Relaxed structures from a DFT study of Pd on Al's site at the coherent twin boundary on (111) in Al (Fm-3m)

They can include metastable forms, forms that only their symmetry keeps from distorting, and reference structures, such as a clean host or a free molecule. Many lattices were held, and may come from another functional. Learned potentials proposed many of the starting structures, and made any amorphous part.

A periodic cell with the fault and a point defect at one site (191 Al and 1 Pd atoms), relaxed in r2SCAN:
192
Lattice="8.4618 -4.8854 0 0 9.7708 0 0 0 36.9409" pbc="T T T"
Al 5.641 -3.257 2.269
Al 1.409 -0.813 2.272
Al 4.232 -0.813 2.272
Al 7.051 -0.814 2.272
Al 0.001 1.626 2.272
Al 2.821 1.628 2.279
Al 5.641 1.626 2.272
Al 1.412 4.072 2.272
Al 4.229 4.072 2.272
Al 7.052 4.071 2.272
Al 0 6.514 2.269
Al 2.821 6.514 2.272
Al 7.051 -4.07 4.581
Al 2.821 -1.626 4.578
Al 5.641 -1.629 4.581
Al 1.414 0.816 4.598
Al 4.227 0.816 4.598
Al 7.052 0.815 4.581
Al 0.002 3.256 4.578
Al 2.821 3.253 4.598
Al 5.639 3.256 4.578
Al 1.409 5.7 4.581
Al 4.232 5.7 4.581
Al 0.001 8.141 4.581
Al 7.068 -2.45 6.887
Al 4.229 -2.424 6.887
Al 2.821 0.02 6.908
Al 5.656 -0.009 6.873
Al 1.428 2.433 6.908
Al 4.213 2.433 6.908
Al 7.035 2.435 6.887
Al 0.015 4.875 6.887
Al 2.821 4.903 6.873
Al 5.626 4.875 6.887
Al 8.447 4.877 6.873
Al 1.412 7.346 6.887
Al 5.641 -3.257 9.192
Al 1.416 -0.781 9.192
Al 4.225 -0.781 9.192
Al 7.057 -0.818 9.192
Al 0.031 1.617 9.192
Pd 2.821 1.628 9.192
Al 5.61 1.617 9.192
Al 1.436 4.05 9.192
Al 4.206 4.05 9.192
Al 7.046 4.068 9.192
Al 0 6.514 9.192
Al 2.821 6.52 9.192
Al 7.068 -2.45 11.497
Al 4.229 -2.424 11.497
Al 2.821 0.02 11.476
Al 5.656 -0.009 11.51
Al 1.428 2.433 11.476
Al 4.213 2.433 11.476
Al 7.035 2.435 11.497
Al 0.015 4.875 11.497
Al 2.821 4.903 11.51
Al 5.626 4.875 11.497
Al 8.447 4.877 11.51
Al 1.412 7.346 11.497
Al 7.051 -4.07 13.803
Al 2.821 -1.626 13.805
Al 5.641 -1.629 13.803
Al 1.414 0.816 13.786
Al 4.227 0.816 13.786
Al 7.052 0.815 13.803
Al 0.002 3.256 13.805
Al 2.821 3.253 13.786
Al 5.639 3.256 13.805
Al 1.409 5.7 13.803
Al 4.232 5.7 13.803
Al 0.001 8.141 13.803
Al 5.641 -3.257 16.114
Al 1.409 -0.813 16.111
Al 4.232 -0.813 16.111
Al 7.051 -0.814 16.112
Al 0.001 1.626 16.111
Al 2.821 1.628 16.104
Al 5.641 1.626 16.111
Al 1.412 4.072 16.111
Al 4.229 4.072 16.111
Al 7.052 4.071 16.112
Al 0 6.514 16.114
Al 2.821 6.514 16.112
Al 4.23 -2.442 18.417
Al 7.052 -2.442 18.417
Al -0.001 0 18.417
Al 2.821 0 18.418
Al 5.642 0 18.417
Al 1.41 2.443 18.418
Al 4.231 2.443 18.418
Al 7.051 2.443 18.417
Al 0 4.885 18.417
Al 2.821 4.886 18.417
Al 5.641 4.885 18.417
Al 1.411 7.328 18.417
Al 7.052 -4.071 20.722
Al 2.821 -1.628 20.723
Al 5.641 -1.628 20.722
Al 1.41 0.814 20.723
Al 4.231 0.814 20.723
Al 7.051 0.815 20.722
Al 0.001 3.257 20.723
Al 2.821 3.257 20.723
Al 5.641 3.257 20.723
Al 1.41 5.699 20.722
Al 4.231 5.699 20.722
Al 0.001 8.143 20.722
Al 5.641 -3.257 23.032
Al 1.411 -0.813 23.033
Al 4.231 -0.813 23.033
Al 7.051 -0.814 23.033
Al 0.001 1.628 23.033
Al 2.821 1.628 23.032
Al 5.64 1.628 23.033
Al 1.411 4.07 23.033
Al 4.23 4.07 23.033
Al 7.052 4.071 23.033
Al 0 6.514 23.032
Al 2.821 6.513 23.033
Al 4.231 -2.443 25.337
Al 7.052 -2.443 25.337
Al 0.001 0.001 25.338
Al 2.821 0 25.338
Al 5.64 0.001 25.338
Al 1.41 2.443 25.338
Al 4.231 2.443 25.338
Al 7.051 2.443 25.337
Al 0 4.885 25.337
Al 2.821 4.884 25.338
Al 5.641 4.885 25.337
Al 1.41 7.328 25.337
Al 7.052 -4.071 27.662
Al 5.641 -1.628 27.662
Al 8.461 -1.628 27.662
Al 1.41 0.814 27.662
Al 4.231 0.814 27.662
Al 7.051 0.814 27.662
Al 2.821 3.257 27.662
Al 5.642 3.258 27.662
Al 1.41 5.699 27.662
Al 4.231 5.699 27.662
Al 0 8.143 27.662
Al 2.821 8.141 27.662
Al 4.231 -2.443 29.988
Al 7.052 -2.443 29.988
Al 0.001 0.001 29.987
Al 2.821 0 29.986
Al 5.64 0.001 29.987
Al 1.41 2.443 29.986
Al 4.231 2.443 29.986
Al 7.051 2.443 29.988
Al 0 4.885 29.988
Al 2.821 4.884 29.987
Al 5.641 4.885 29.988
Al 1.41 7.328 29.988
Al 5.641 -3.257 32.293
Al 1.411 -0.813 32.292
Al 4.231 -0.813 32.292
Al 7.051 -0.814 32.291
Al 0.001 1.628 32.292
Al 2.821 1.628 32.292
Al 5.64 1.628 32.292
Al 1.411 4.07 32.292
Al 4.23 4.07 32.292
Al 7.052 4.071 32.291
Al 0 6.514 32.293
Al 2.821 6.513 32.291
Al 7.052 -4.071 34.602
Al 2.821 -1.628 34.601
Al 5.641 -1.628 34.602
Al 1.41 0.814 34.602
Al 4.231 0.814 34.602
Al 7.051 0.815 34.602
Al 0.001 3.257 34.601
Al 2.821 3.257 34.602
Al 5.641 3.257 34.601
Al 1.41 5.699 34.602
Al 4.231 5.699 34.602
Al 0.001 8.143 34.602
Al 4.23 -2.442 36.908
Al 7.052 -2.442 36.908
Al -0.001 0 36.908
Al 2.821 0 36.907
Al 5.642 0 36.908
Al 1.41 2.443 36.907
Al 4.231 2.443 36.907
Al 7.051 2.443 36.908
Al 0 4.885 36.908
Al 2.821 4.886 36.908
Al 5.641 4.885 36.908
Al 1.411 7.328 36.908

A periodic cell with the fault and a point defect at one site (191 Al and 1 Pd atoms), relaxed in r2SCAN:
192
Lattice="8.4618 -4.8854 0 0 9.7708 0 0 0 36.9409" pbc="T T T"
Al 5.644 -3.258 2.268
Al 1.408 -0.813 2.287
Al 4.232 -0.814 2.269
Al 7.05 -0.814 2.269
Al 0 1.626 2.287
Al 2.818 1.627 2.268
Al 5.641 1.627 2.269
Al 1.411 4.072 2.269
Al 4.23 4.072 2.269
Al 7.054 4.073 2.287
Al 0 6.517 2.268
Al 2.821 6.513 2.269
Al 7.066 -4.08 4.589
Al 2.837 -1.638 4.571
Al 5.656 -1.639 4.582
Al 1.396 0.806 4.589
Al 4.214 0.807 4.582
Al 7.053 0.832 4.582
Al 2.806 3.247 4.582
Al 5.624 3.247 4.571
Al 0 3.276 4.571
Al 1.409 5.718 4.582
Al 4.247 5.692 4.582
Al 0 8.159 4.589
Pd 0 0 6.804
Al 7.071 -2.473 6.87
Al 4.233 -2.444 6.871
Al 2.784 -0.002 6.87
Al 5.641 0 6.871
Al 1.391 2.412 6.87
Al 4.228 2.441 6.871
Al 7.068 2.475 6.87
Al 0 4.888 6.871
Al 2.821 4.885 6.871
Al 5.677 4.884 6.87
Al 1.394 7.36 6.87
Al 5.63 -3.251 9.192
Al 1.39 -0.802 9.164
Al 4.218 -0.806 9.177
Al 7.051 -0.829 9.177
Al 0 1.605 9.164
Al 2.832 1.635 9.192
Al 5.654 1.635 9.177
Al 1.411 4.057 9.177
Al 4.243 4.079 9.177
Al 7.072 4.083 9.164
Al 0 6.501 9.192
Al 2.808 6.521 9.177
Al 4.227 -2.441 11.501
Al 7.054 -2.445 11.508
Al 0 0 11.483
Al 2.818 -0.001 11.508
Al 5.641 0 11.498
Al 1.408 2.441 11.508
Al 4.235 2.445 11.501
Al 7.052 2.446 11.508
Al 0 4.881 11.501
Al 2.821 4.885 11.498
Al 5.644 4.884 11.508
Al 1.41 7.331 11.508
Al 7.052 -4.072 13.81
Al 2.821 -1.629 13.81
Al 5.642 -1.629 13.804
Al 1.409 0.814 13.81
Al 4.23 0.814 13.804
Al 7.051 0.815 13.804
Al 0 3.258 13.81
Al 2.82 3.256 13.804
Al 5.64 3.256 13.81
Al 1.41 5.701 13.804
Al 4.232 5.699 13.804
Al 0 8.143 13.81
Al 5.642 -3.258 16.114
Al 1.41 -0.814 16.116
Al 4.231 -0.814 16.115
Al 7.052 -0.814 16.115
Al 0 1.629 16.116
Al 2.819 1.628 16.114
Al 5.641 1.629 16.115
Al 1.41 4.071 16.115
Al 4.231 4.071 16.115
Al 7.051 4.071 16.116
Al 0 6.515 16.114
Al 2.821 6.514 16.115
Al 4.23 -2.442 18.421
Al 7.051 -2.442 18.419
Al 0 0 18.419
Al 2.821 0 18.419
Al 5.641 0 18.422
Al 1.41 2.443 18.419
Al 4.231 2.443 18.421
Al 7.051 2.443 18.419
Al 0 4.885 18.421
Al 2.821 4.885 18.422
Al 5.641 4.885 18.419
Al 1.411 7.328 18.419
Al 7.052 -4.071 20.724
Al 2.819 -1.627 20.725
Al 5.641 -1.629 20.726
Al 1.41 0.814 20.724
Al 4.23 0.814 20.726
Al 7.052 0.815 20.726
Al 0 3.255 20.725
Al 2.82 3.256 20.726
Al 5.643 3.258 20.725
Al 1.41 5.7 20.726
Al 4.232 5.7 20.726
Al 0 8.142 20.724
Al 5.642 -3.257 23.037
Al 1.41 -0.814 23.036
Al 4.23 -0.814 23.035
Al 7.052 -0.815 23.035
Al 0 1.628 23.036
Al 2.82 1.628 23.037
Al 5.641 1.629 23.035
Al 1.41 4.071 23.035
Al 4.232 4.071 23.035
Al 7.052 4.071 23.036
Al 0 6.515 23.037
Al 2.82 6.515 23.035
Al 4.23 -2.442 25.34
Al 7.052 -2.443 25.34
Al 0 0 25.34
Al 2.82 0 25.34
Al 5.641 0 25.339
Al 1.41 2.442 25.34
Al 4.231 2.443 25.34
Al 7.052 2.443 25.34
Al 0 4.885 25.34
Al 2.821 4.885 25.339
Al 5.642 4.885 25.34
Al 1.41 7.328 25.34
Al 7.051 -4.071 27.664
Al 2.82 -1.628 27.665
Al 5.641 -1.628 27.666
Al 1.411 0.814 27.664
Al 4.231 0.814 27.666
Al 7.052 0.814 27.666
Al 0 3.257 27.665
Al 2.821 3.257 27.666
Al 5.641 3.257 27.665
Al 1.41 5.7 27.666
Al 4.231 5.7 27.666
Al 0 8.142 27.664
Al 4.23 -2.442 29.991
Al 7.052 -2.443 29.99
Al 0 0 29.99
Al 2.82 0 29.99
Al 5.641 0 29.993
Al 1.41 2.442 29.99
Al 4.231 2.443 29.991
Al 7.052 2.443 29.99
Al 0 4.885 29.991
Al 2.821 4.885 29.993
Al 5.642 4.886 29.99
Al 1.41 7.329 29.99
Al 5.641 -3.257 32.294
Al 1.41 -0.814 32.293
Al 4.23 -0.814 32.295
Al 7.052 -0.815 32.295
Al 0 1.628 32.293
Al 2.821 1.628 32.294
Al 5.642 1.629 32.295
Al 1.41 4.07 32.295
Al 4.232 4.072 32.295
Al 7.051 4.071 32.293
Al 0 6.514 32.294
Al 2.82 6.514 32.295
Al 7.051 -4.071 34.602
Al 2.821 -1.628 34.603
Al 5.641 -1.629 34.603
Al 1.41 0.814 34.602
Al 4.23 0.815 34.603
Al 7.052 0.815 34.603
Al 0 3.257 34.603
Al 2.821 3.256 34.603
Al 5.641 3.257 34.603
Al 1.41 5.7 34.603
Al 4.232 5.7 34.603
Al 0 8.142 34.602
Al 4.23 -2.442 36.905
Al 7.053 -2.442 36.907
Al 0 0 36.915
Al 2.821 -0.001 36.907
Al 5.641 0 36.902
Al 1.409 2.443 36.907
Al 4.232 2.443 36.905
Al 7.05 2.443 36.907
Al 0 4.885 36.905
Al 2.821 4.885 36.902
Al 5.641 4.884 36.907
Al 1.411 7.329 36.907

A periodic cell with the fault and a point defect at one site (191 Al and 1 Pd atoms), relaxed in r2SCAN:
192
Lattice="8.4618 -4.8854 0 0 9.7708 0 0 0 36.9409" pbc="T T T"
Al 5.658 -3.265 2.274
Al 1.41 -0.795 2.291
Al 4.249 -0.825 2.263
Al 7.067 -0.825 2.274
Al 0.017 1.619 2.291
Al 2.804 1.619 2.291
Al 5.624 1.62 2.274
Al 1.41 4.092 2.263
Al 4.215 4.061 2.274
Al 7.033 4.061 2.263
Al 0.001 6.533 2.274
Al 2.819 6.533 2.274
Pd 1.41 0.814 4.545
Al 7.087 -4.071 4.569
Al 2.803 -1.598 4.569
Al 5.641 -1.628 4.57
Al 4.196 0.815 4.569
Al 7.051 0.814 4.57
Al 0.017 3.226 4.569
Al 2.803 3.226 4.569
Al 5.642 3.257 4.57
Al 1.41 5.699 4.57
Al 4.231 5.7 4.57
Al 0.018 8.173 4.569
Al 0.019 0.011 6.836
Al 2.801 0.011 6.836
Al 1.41 2.421 6.836
Al 4.215 -2.431 6.859
Al 7.037 -2.435 6.869
Al 5.624 0.008 6.859
Al 4.245 2.451 6.869
Al 7.067 2.454 6.859
Al 0.002 4.866 6.859
Al 2.818 4.866 6.859
Al 5.659 4.893 6.859
Al 1.41 7.312 6.869
Al 1.41 -0.81 9.167
Al 4.228 -0.813 9.183
Al 7.054 -0.813 9.185
Al 0.004 1.626 9.167
Al 2.817 1.626 9.167
Al 5.641 1.626 9.185
Al 8.459 1.63 9.185
Al 1.41 4.068 9.183
Al 4.228 4.072 9.185
Al 7.054 4.073 9.183
Al 2.823 6.516 9.185
Al 5.641 6.511 9.185
Al 4.231 -2.442 11.505
Al 7.054 -2.444 11.507
Al 0.001 0.001 11.505
Al 2.819 0.001 11.505
Al 5.64 0 11.505
Al 1.41 2.441 11.505
Al 4.229 2.442 11.507
Al 7.052 2.444 11.505
Al 0.001 4.885 11.505
Al 2.82 4.885 11.505
Al 5.642 4.885 11.505
Al 1.41 7.33 11.507
Al 2.822 -1.627 13.805
Al 5.642 -1.629 13.806
Al 1.41 0.814 13.811
Al 4.231 0.813 13.805
Al 7.051 0.814 13.808
Al 0.001 3.257 13.805
Al 2.819 3.257 13.805
Al 5.64 3.256 13.806
Al 8.461 3.258 13.805
Al 1.41 5.701 13.806
Al 4.231 5.7 13.808
Al 7.052 5.698 13.805
Al 5.642 -3.257 16.116
Al 1.41 -0.814 16.116
Al 4.23 -0.814 16.115
Al 7.052 -0.815 16.116
Al 0 1.628 16.116
Al 2.821 1.628 16.116
Al 5.641 1.628 16.116
Al 1.41 4.07 16.115
Al 4.231 4.071 16.116
Al 7.052 4.072 16.115
Al 0 6.514 16.116
Al 2.82 6.514 16.116
Al 4.231 -2.442 18.421
Al 7.053 -2.443 18.422
Al 0 0 18.421
Al 2.82 0 18.421
Al 5.64 0 18.421
Al 1.41 2.442 18.421
Al 4.23 2.442 18.422
Al 7.052 2.443 18.421
Al 0 4.885 18.421
Al 2.82 4.885 18.421
Al 5.642 4.885 18.421
Al 1.41 7.329 18.422
Al 7.053 -4.071 20.728
Al 2.82 -1.628 20.728
Al 5.641 -1.628 20.727
Al 1.41 0.814 20.727
Al 4.23 0.814 20.728
Al 7.051 0.814 20.726
Al 0 3.256 20.728
Al 2.82 3.256 20.728
Al 5.641 3.257 20.727
Al 1.41 5.699 20.727
Al 4.231 5.7 20.726
Al 0.001 8.143 20.728
Al 5.641 -3.257 23.037
Al 1.41 -0.814 23.037
Al 4.231 -0.814 23.036
Al 7.051 -0.815 23.037
Al 0.001 1.628 23.037
Al 2.82 1.628 23.037
Al 5.641 1.629 23.037
Al 1.41 4.071 23.036
Al 4.231 4.071 23.037
Al 7.052 4.071 23.036
Al 0 6.514 23.037
Al 2.82 6.514 23.037
Al 4.231 -2.442 25.342
Al 7.053 -2.443 25.342
Al 0 0 25.34
Al 2.821 0 25.34
Al 5.641 0 25.342
Al 1.41 2.443 25.34
Al 4.23 2.442 25.342
Al 7.051 2.443 25.342
Al 0 4.885 25.342
Al 2.82 4.885 25.342
Al 5.641 4.885 25.342
Al 1.41 7.329 25.342
Al 7.052 -4.072 27.666
Al 2.821 -1.628 27.666
Al 5.641 -1.628 27.666
Al 1.41 0.814 27.666
Al 4.23 0.814 27.666
Al 7.051 0.814 27.667
Al 0.001 3.257 27.666
Al 2.82 3.257 27.666
Al 5.641 3.257 27.666
Al 1.41 5.7 27.666
Al 4.231 5.7 27.667
Al 0 8.143 27.666
Al 4.23 -2.442 29.993
Al 7.052 -2.443 29.991
Al 0 0 29.991
Al 2.82 0 29.991
Al 5.64 0.001 29.993
Al 1.41 2.443 29.991
Al 4.231 2.443 29.991
Al 7.052 2.443 29.993
Al 0 4.884 29.993
Al 2.821 4.884 29.993
Al 5.642 4.886 29.993
Al 1.41 7.328 29.991
Al 5.642 -3.257 32.295
Al 1.41 -0.814 32.296
Al 4.232 -0.815 32.295
Al 7.051 -0.815 32.295
Al 0 1.629 32.296
Al 2.821 1.629 32.296
Al 5.641 1.629 32.295
Al 1.41 4.072 32.295
Al 4.231 4.071 32.295
Al 7.051 4.071 32.295
Al 0.001 6.514 32.295
Al 2.82 6.514 32.295
Al 2.822 -1.628 34.605
Al 5.64 -1.628 34.603
Al 1.41 0.814 34.615
Al 4.231 0.813 34.605
Al 7.051 0.814 34.598
Al 0.001 3.257 34.605
Al 2.819 3.257 34.605
Al 5.643 3.258 34.603
Al 8.461 3.258 34.605
Al 1.41 5.698 34.603
Al 4.231 5.7 34.598
Al 7.052 5.698 34.605
Al 7.053 -2.444 36.904
Al 0.002 0.001 36.926
Al 2.818 0.001 36.926
Al 5.643 0 36.906
Al 8.461 0.001 36.906
Al 1.41 2.44 36.926
Al 4.229 2.442 36.904
Al 7.051 2.441 36.906
Al 2.822 4.886 36.906
Al 5.64 4.886 36.906
Al 1.41 7.33 36.904
Al 4.231 7.327 36.906

A periodic cell with the fault and a point defect at one site (191 Al and 1 Pd atoms), relaxed in r2SCAN:
192
Lattice="8.4618 -4.8854 0 0 9.7708 0 0 0 36.9409" pbc="T T T"
Al 5.641 -3.257 2.26
Al 1.427 -0.785 2.261
Al 4.214 -0.785 2.261
Al 7.052 -0.815 2.261
Al 0.034 1.628 2.261
Pd 2.821 1.628 2.264
Al 5.607 1.628 2.261
Al 1.428 4.042 2.261
Al 4.214 4.042 2.261
Al 7.051 4.071 2.261
Al 0 6.514 2.26
Al 2.821 6.514 2.261
Al 1.427 0.824 4.537
Al 4.214 0.824 4.537
Al 2.821 3.238 4.537
Al 7.067 -4.064 4.557
Al 5.627 -1.619 4.557
Al 8.446 -1.619 4.566
Al 7.036 0.822 4.557
Al 5.657 3.266 4.566
Al 1.412 5.682 4.557
Al 4.23 5.682 4.557
Al 2.821 8.124 4.566
Al 0.015 8.152 4.557
Al 2.821 0.003 6.842
Al 1.413 2.441 6.842
Al 4.228 2.441 6.842
Al 4.231 -2.443 6.863
Al 7.051 -2.443 6.863
Al 0.004 0.002 6.862
Al 5.637 0.002 6.862
Al 7.052 2.442 6.863
Al 0 4.886 6.863
Al 2.821 4.88 6.862
Al 5.641 4.886 6.863
Al 1.41 7.328 6.863
Al 5.641 -3.257 9.189
Al 1.41 -0.814 9.185
Al 4.231 -0.814 9.185
Al 7.053 -0.815 9.187
Al 0 1.628 9.185
Al 2.821 1.628 9.18
Al 5.641 1.628 9.185
Al 1.411 4.071 9.185
Al 4.231 4.071 9.185
Al 7.05 4.07 9.187
Al 0 6.514 9.189
Al 2.821 6.516 9.187
Al 4.23 -2.442 11.507
Al 7.053 -2.443 11.507
Al 0 0 11.507
Al 2.821 0 11.509
Al 5.641 0 11.507
Al 1.41 2.443 11.509
Al 4.231 2.443 11.509
Al 7.05 2.443 11.507
Al 0.001 4.884 11.507
Al 2.821 4.886 11.507
Al 5.641 4.884 11.507
Al 1.411 7.329 11.507
Al 7.052 -4.071 13.811
Al 2.821 -1.628 13.81
Al 5.641 -1.628 13.811
Al 1.41 0.814 13.809
Al 4.231 0.814 13.809
Al 7.051 0.814 13.811
Al 0.001 3.257 13.81
Al 2.821 3.257 13.809
Al 5.64 3.257 13.81
Al 1.411 5.699 13.811
Al 4.23 5.699 13.811
Al 0 8.143 13.811
Al 5.641 -3.257 16.118
Al 1.411 -0.813 16.119
Al 4.23 -0.813 16.119
Al 7.052 -0.814 16.119
Al 0.001 1.629 16.119
Al 2.821 1.628 16.118
Al 5.64 1.629 16.119
Al 1.411 4.07 16.119
Al 4.231 4.07 16.119
Al 7.051 4.071 16.119
Al 0 6.514 16.118
Al 2.821 6.514 16.119
Al 4.231 -2.442 18.424
Al 7.052 -2.443 18.424
Al 0.001 0.001 18.424
Al 2.821 0.001 18.425
Al 5.64 0.001 18.424
Al 1.411 2.442 18.425
Al 4.23 2.442 18.425
Al 7.051 2.443 18.424
Al 0 4.885 18.424
Al 2.821 4.884 18.424
Al 5.641 4.885 18.424
Al 1.411 7.329 18.424
Al 7.052 -4.071 20.729
Al 2.821 -1.628 20.73
Al 5.641 -1.628 20.729
Al 1.411 0.815 20.73
Al 4.23 0.815 20.73
Al 7.051 0.814 20.729
Al 0 3.257 20.73
Al 2.821 3.256 20.73
Al 5.641 3.257 20.73
Al 1.411 5.699 20.729
Al 4.231 5.699 20.729
Al 0 8.143 20.729
Al 5.641 -3.257 23.039
Al 1.411 -0.813 23.038
Al 4.23 -0.813 23.038
Al 7.051 -0.814 23.039
Al 0.001 1.628 23.038
Al 2.821 1.628 23.037
Al 5.64 1.628 23.038
Al 1.411 4.07 23.038
Al 4.23 4.07 23.038
Al 7.052 4.071 23.039
Al 0 6.514 23.039
Al 2.821 6.513 23.039
Al 4.231 -2.442 25.343
Al 7.052 -2.443 25.343
Al 0.001 0.001 25.343
Al 2.821 0.001 25.343
Al 5.64 0.001 25.343
Al 1.411 2.442 25.343
Al 4.23 2.442 25.343
Al 7.051 2.443 25.343
Al 0 4.885 25.343
Al 2.821 4.884 25.343
Al 5.641 4.885 25.343
Al 1.411 7.329 25.343
Al 7.052 -4.071 27.668
Al 2.821 -1.627 27.667
Al 5.641 -1.628 27.668
Al 1.411 0.815 27.667
Al 4.23 0.815 27.667
Al 7.051 0.814 27.668
Al 0.001 3.256 27.667
Al 2.821 3.256 27.667
Al 5.64 3.256 27.667
Al 1.411 5.699 27.668
Al 4.231 5.699 27.668
Al 0 8.143 27.668
Al 4.231 -2.442 29.992
Al 7.052 -2.443 29.992
Al -0.001 0 29.992
Al 2.821 0 29.991
Al 5.642 0 29.992
Al 1.41 2.443 29.991
Al 4.231 2.443 29.991
Al 7.051 2.442 29.992
Al 0.001 4.885 29.992
Al 2.821 4.886 29.992
Al 5.641 4.885 29.992
Al 1.411 7.329 29.992
Al 5.641 -3.257 32.29
Al 1.409 -0.814 32.295
Al 4.232 -0.814 32.295
Al 7.05 -0.814 32.293
Al 0 1.627 32.295
Al 2.821 1.628 32.302
Al 5.641 1.627 32.295
Al 1.411 4.072 32.295
Al 4.23 4.072 32.295
Al 7.053 4.072 32.293
Al 0 6.514 32.29
Al 2.821 6.513 32.293
Al 7.051 -4.071 34.601
Al 2.821 -1.625 34.602
Al 5.641 -1.629 34.601
Al 1.413 0.816 34.621
Al 4.228 0.816 34.621
Al 7.052 0.815 34.601
Al 0.003 3.255 34.602
Al 2.821 3.253 34.621
Al 5.638 3.255 34.602
Al 1.409 5.7 34.601
Al 4.232 5.7 34.601
Al 0 8.141 34.601
Al 7.067 -2.45 36.909
Al 4.23 -2.425 36.909
Al 2.821 0.021 36.929
Al 5.657 -0.009 36.899
Al 1.428 2.432 36.929
Al 4.213 2.432 36.929
Al 7.036 2.435 36.909
Al 0.014 4.876 36.909
Al 2.821 4.904 36.899
Al 5.627 4.876 36.909
Al 8.446 4.876 36.899
Al 1.412 7.345 36.909

A periodic cell with the fault and a point defect at one site (191 Al and 1 Pd atoms), relaxed in r2SCAN:
192
Lattice="8.4618 -4.8854 0 0 9.7708 0 0 0 36.9409" pbc="T T T"
Al 1.393 -0.804 2.229
Al 4.215 -0.807 2.248
Al 7.054 -0.832 2.248
Al 0 1.609 2.229
Al 5.655 1.639 2.248
Al 1.408 4.054 2.248
Al 4.247 4.078 2.248
Al 7.069 4.081 2.229
Al 2.807 6.524 2.248
Al 5.625 -3.248 2.259
Al 2.837 1.638 2.259
Al 0 6.495 2.259
Al 7.054 -4.073 4.541
Al 1.408 0.813 4.541
Al 0 8.145 4.541
Al 2.818 -1.627 4.561
Al 5.641 -1.628 4.561
Al 4.231 0.814 4.561
Al 7.051 0.814 4.561
Al 0 3.254 4.561
Al 2.82 3.258 4.561
Al 5.643 3.258 4.561
Al 1.411 5.7 4.561
Al 4.231 5.699 4.561
Al 4.231 -2.443 6.863
Al 7.051 -2.444 6.862
Al 0 0 6.854
Al 2.82 0.001 6.862
Al 5.641 0 6.866
Al 1.411 2.441 6.862
Al 4.23 2.442 6.863
Al 7.053 2.443 6.862
Al 0 4.886 6.863
Al 2.821 4.885 6.866
Al 5.642 4.887 6.862
Al 1.409 7.328 6.862
Al 5.642 -3.257 9.185
Al 1.41 -0.814 9.185
Al 4.23 -0.814 9.185
Al 7.052 -0.815 9.185
Al 0 1.629 9.185
Al 2.82 1.628 9.185
Al 5.642 1.629 9.185
Al 1.41 4.07 9.185
Al 4.232 4.071 9.185
Al 7.051 4.071 9.185
Al 0 6.514 9.185
Al 2.82 6.515 9.185
Al 4.231 -2.443 11.51
Al 7.052 -2.443 11.508
Al 0 0 11.509
Al 2.82 0 11.508
Al 5.641 0 11.51
Al 1.41 2.442 11.508
Al 4.231 2.443 11.51
Al 7.052 2.443 11.508
Al 0 4.885 11.51
Al 2.821 4.885 11.51
Al 5.642 4.885 11.508
Al 1.41 7.328 11.508
Al 7.051 -4.071 13.812
Al 2.819 -1.627 13.813
Al 5.641 -1.629 13.812
Al 1.41 0.814 13.812
Al 4.23 0.814 13.812
Al 7.052 0.815 13.812
Al 0 3.255 13.813
Al 2.82 3.256 13.812
Al 5.643 3.258 13.813
Al 1.41 5.7 13.812
Al 4.232 5.7 13.812
Al 0 8.142 13.812
Al 5.642 -3.257 16.122
Al 1.409 -0.814 16.122
Al 4.23 -0.815 16.121
Al 7.052 -0.815 16.121
Al 0 1.628 16.122
Al 2.82 1.628 16.122
Al 5.641 1.629 16.121
Al 1.41 4.071 16.121
Al 4.232 4.071 16.121
Al 7.052 4.072 16.122
Al 0 6.515 16.122
Al 2.821 6.515 16.121
Al 4.231 -2.443 18.427
Al 7.052 -2.444 18.427
Al 0 0 18.427
Al 2.819 0 18.427
Al 5.641 0 18.427
Al 1.41 2.442 18.427
Al 4.231 2.443 18.427
Al 7.052 2.444 18.427
Al 0 4.885 18.427
Al 2.821 4.885 18.427
Al 5.642 4.885 18.427
Al 1.41 7.329 18.427
Al 7.052 -4.072 20.732
Al 2.82 -1.628 20.732
Al 5.641 -1.629 20.733
Al 1.409 0.814 20.732
Al 4.23 0.815 20.733
Al 7.052 0.815 20.733
Al 0 3.256 20.732
Al 2.821 3.256 20.733
Al 5.642 3.257 20.732
Al 1.41 5.7 20.733
Al 4.232 5.7 20.733
Al 0 8.143 20.732
Al 5.643 -3.258 23.041
Al 1.41 -0.814 23.041
Al 4.23 -0.814 23.042
Al 7.052 -0.815 23.042
Al 0 1.629 23.041
Al 2.819 1.627 23.041
Al 5.641 1.629 23.042
Al 1.41 4.071 23.042
Al 4.232 4.071 23.042
Al 7.051 4.071 23.041
Al 0 6.516 23.041
Al 2.82 6.515 23.042
Al 4.231 -2.443 25.344
Al 7.052 -2.443 25.346
Al 0 0 25.345
Al 2.82 0 25.346
Al 5.641 0 25.344
Al 1.41 2.442 25.346
Al 4.231 2.443 25.344
Al 7.052 2.443 25.346
Al 0 4.886 25.344
Al 2.821 4.885 25.344
Al 5.642 4.885 25.346
Al 1.41 7.329 25.346
Al 7.051 -4.071 27.668
Al 2.82 -1.628 27.669
Al 5.642 -1.629 27.668
Al 1.41 0.814 27.668
Al 4.23 0.814 27.668
Al 7.052 0.815 27.668
Al 0 3.257 27.669
Al 2.82 3.256 27.668
Al 5.642 3.257 27.669
Al 1.41 5.7 27.668
Al 4.232 5.7 27.668
Al 0 8.142 27.668
Al 4.23 -2.442 29.991
Al 7.053 -2.443 29.992
Al 0 0 30
Al 2.82 -0.001 29.992
Al 5.641 0 29.988
Al 1.409 2.443 29.992
Al 4.231 2.443 29.991
Al 7.051 2.444 29.992
Al 0 4.885 29.991
Al 2.821 4.885 29.988
Al 5.642 4.884 29.992
Al 1.411 7.329 29.992
Al 5.643 -3.258 32.293
Al 1.408 -0.813 32.313
Al 4.231 -0.814 32.293
Al 7.051 -0.814 32.293
Al 0 1.625 32.313
Al 2.818 1.627 32.293
Al 5.641 1.628 32.293
Al 1.411 4.071 32.293
Al 4.231 4.072 32.293
Al 7.054 4.073 32.313
Al 0 6.516 32.293
Al 2.82 6.513 32.293
Al 7.069 -4.081 34.625
Al 2.837 -1.638 34.594
Al 5.655 -1.639 34.605
Al 1.393 0.804 34.625
Al 4.215 0.807 34.605
Al 7.054 0.832 34.605
Al 2.807 3.246 34.605
Al 5.625 3.248 34.594
Al 0 3.275 34.594
Al 1.408 5.717 34.605
Al 4.247 5.693 34.605
Al 0 8.162 34.625
Al 7.068 -2.471 36.897
Al 4.231 -2.443 36.897
Pd 0 0 36.897
Al 2.787 0 36.897
Al 5.641 0 36.897
Al 1.394 2.414 36.897
Al 4.231 2.443 36.897
Al 7.068 2.471 36.897
Al 0 4.885 36.897
Al 2.821 4.885 36.897
Al 5.674 4.885 36.897
Al 1.394 7.357 36.897
